Relaxed structures from a DFT study of a vacancy of O next to a vacancy of Si in HfSiO4 (I41/amd)

They can include metastable forms, forms that only their symmetry keeps from distorting, and reference structures, such as a clean host or a free molecule. Many lattices were held, and may come from another functional. Learned potentials proposed many of the starting structures, and made any amorphous part.

A supercell with the defect (30 Hf, 119 O and 29 Si atoms, charge -3, net moment 1 μB), relaxed in HSE06:
178
Lattice="9.8718 3.2906 8.9562 3.2906 -9.8718 -8.9562 -3.2906 9.8718 -8.9562" pbc="T T T"
O -0.013 0.433 -16.754
Si -0.008 1.643 -15.67
O 1.196 -1.643 -15.283
O 1.206 1.656 -14.59
Hf 3.297 1.623 -14.184
O 3.245 -0.409 -13.752
O -0.016 3.721 -13.097
Si 3.297 -1.638 -12.702
Hf -0.005 1.646 -12.689
O 2.07 -4.942 -12.268
O 2.066 1.664 -12.268
O 4.495 1.652 -12.261
O 2.076 -1.651 -11.611
O 4.485 -1.594 -11.597
Si 3.287 -4.935 -11.189
Si 3.28 1.66 -11.187
Hf -0.012 4.942 -11.2
O 0.01 0.433 -10.784
O 6.585 0.406 -10.833
O 6.589 2.844 -10.765
O -0.008 2.858 -10.781
O 3.294 -6.155 -10.114
O 3.302 -3.719 -10.111
O 3.269 0.444 -10.108
O 3.287 2.868 -10.102
Hf 3.294 -8.225 -9.703
Hf 3.308 -1.639 -9.713
Si -0.001 1.645 -9.702
Si 6.59 1.598 -9.717
Hf 3.286 4.98 -9.694
O 1.221 -1.636 -9.296
O 5.349 -1.644 -9.265
O -1.222 4.929 -9.295
O 1.201 4.928 -9.298
O 5.373 4.924 -9.301
O -1.238 8.236 -8.673
O 5.356 -4.981 -8.575
O 1.212 1.648 -8.621
O 5.372 1.607 -8.636
O 7.801 1.606 -8.629
Hf 3.263 -4.934 -8.189
Si 6.581 -1.658 -8.216
Hf 3.293 1.656 -8.21
Si -0.008 4.929 -8.213
Si 6.582 4.922 -8.215
O 3.285 -7.019 -7.797
O 3.29 -2.856 -7.794
O 3.284 -0.424 -7.794
O 3.292 3.707 -7.772
O 3.289 6.111 -7.808
O 6.58 -2.87 -7.124
O 6.581 -0.446 -7.121
O -0.002 3.71 -7.137
O 6.579 3.698 -7.148
O -0.019 6.13 -7.13
O 6.594 6.122 -7.13
Hf 6.576 -4.944 -6.699
Si 3.29 -1.641 -6.719
Hf 0.005 1.648 -6.713
Hf 6.584 1.633 -6.724
Si 3.289 4.934 -6.696
Hf 0.11 8.227 -6.749
O 2.089 -4.94 -6.322
O 4.512 -4.938 -6.279
O 2.079 1.646 -6.307
O 4.506 1.646 -6.312
O 8.645 1.646 -6.3
O 1.975 8.263 -6.347
O 4.605 8.262 -6.347
O 2.081 -1.635 -5.635
O 4.508 -1.649 -5.642
O 8.658 -1.647 -5.642
O 2.066 4.94 -5.634
O 4.512 4.939 -5.633
O 8.653 4.923 -5.631
Si 3.275 -4.937 -5.227
Hf 6.582 -1.648 -5.21
Si 9.878 1.65 -5.237
Si 3.294 1.665 -5.221
Hf 0.012 4.959 -5.218
Hf 6.563 4.95 -5.221
O 6.584 -6.157 -4.814
O 6.583 -3.728 -4.801
O -0.001 0.431 -4.815
O 6.58 0.435 -4.813
O -0.002 2.86 -4.813
O 6.583 2.861 -4.824
O -0.026 7.001 -4.793
O 6.606 6.994 -4.792
O 3.299 0.428 -4.164
O 9.869 0.436 -4.153
O 3.284 -3.723 -4.145
O 9.872 -3.712 -4.147
O 3.287 2.858 -4.135
O 9.88 2.861 -4.148
O 3.293 7.015 -3.96
Si 6.578 -4.948 -3.726
Hf 3.3 -1.638 -3.734
Hf 9.866 -1.64 -3.733
Si -0.001 1.646 -3.735
Si 6.587 1.655 -3.735
Hf 3.289 5.108 -3.711
Si 6.572 8.228 -3.746
O 1.219 -1.631 -3.32
O 5.373 -1.644 -3.328
O 7.793 -1.642 -3.328
O 1.202 4.937 -3.312
O 5.377 4.926 -3.307
O 7.803 4.918 -3.303
O 5.354 -4.966 -2.663
O 7.802 -4.966 -2.662
O 1.208 1.638 -2.652
O 5.371 1.665 -2.662
O 7.81 1.67 -2.668
O 7.792 8.215 -2.653
O 5.385 8.269 -2.64
Hf 3.298 1.671 -2.266
Hf 3.29 8.141 -2.336
Hf 9.868 -4.941 -2.243
Si 6.583 -1.645 -2.21
Hf 9.88 1.642 -2.246
Si 6.583 4.921 -2.228
O 3.275 -2.856 -1.853
O 9.882 -2.865 -1.853
O 3.281 -0.423 -1.859
O 9.884 -0.433 -1.852
O 3.281 3.697 -1.789
O 3.284 6.13 -1.706
O 6.581 -2.919 -1.236
O 6.586 -0.379 -1.225
O 6.575 6.141 -1.151
O 6.595 10.306 -1.157
O 6.585 3.714 -1.139
Si 9.873 -1.65 -0.764
Si 3.29 -1.636 -0.768
Hf 6.563 8.228 -0.757
Hf 6.582 1.601 -0.74
Si 3.28 4.885 -0.698
O 11.087 -4.942 -0.342
O 2.07 1.646 -0.332
O 4.502 1.651 -0.338
O 8.669 1.656 -0.344
O 4.523 8.219 -0.308
O 8.661 -1.652 0.279
O 4.501 -1.647 0.277
O 11.11 -1.648 0.284
O 8.659 4.932 0.334
O 4.503 4.893 0.374
Si 3.289 1.648 0.742
Si 9.879 1.654 0.741
Hf 6.578 4.922 0.754
Hf 6.609 11.512 0.756
Hf 6.58 -1.638 1.146
O 6.584 0.48 1.146
O 6.588 2.878 1.208
O 6.588 7.003 1.164
O 6.585 9.434 1.159
O 3.271 0.448 1.826
O 9.893 0.454 1.824
O 3.298 2.856 1.833
O 9.869 2.872 1.82
Hf 9.759 -1.647 2.208
Si 6.586 8.221 2.237
Si 6.584 1.64 2.271
O 5.369 4.948 2.664
O 7.801 4.949 2.653
O 5.369 1.623 3.349
O 7.799 1.624 3.348
O 7.794 8.219 3.323
Hf 9.869 1.624 3.732
Si 6.587 4.946 3.733
O 9.915 -0.414 4.16
O 6.593 3.739 4.813
Hf 6.582 1.646 5.269
O 8.667 1.646 5.647
O 8.656 4.937 6.301
Si 9.882 1.648 6.721
O 9.863 2.866 7.796
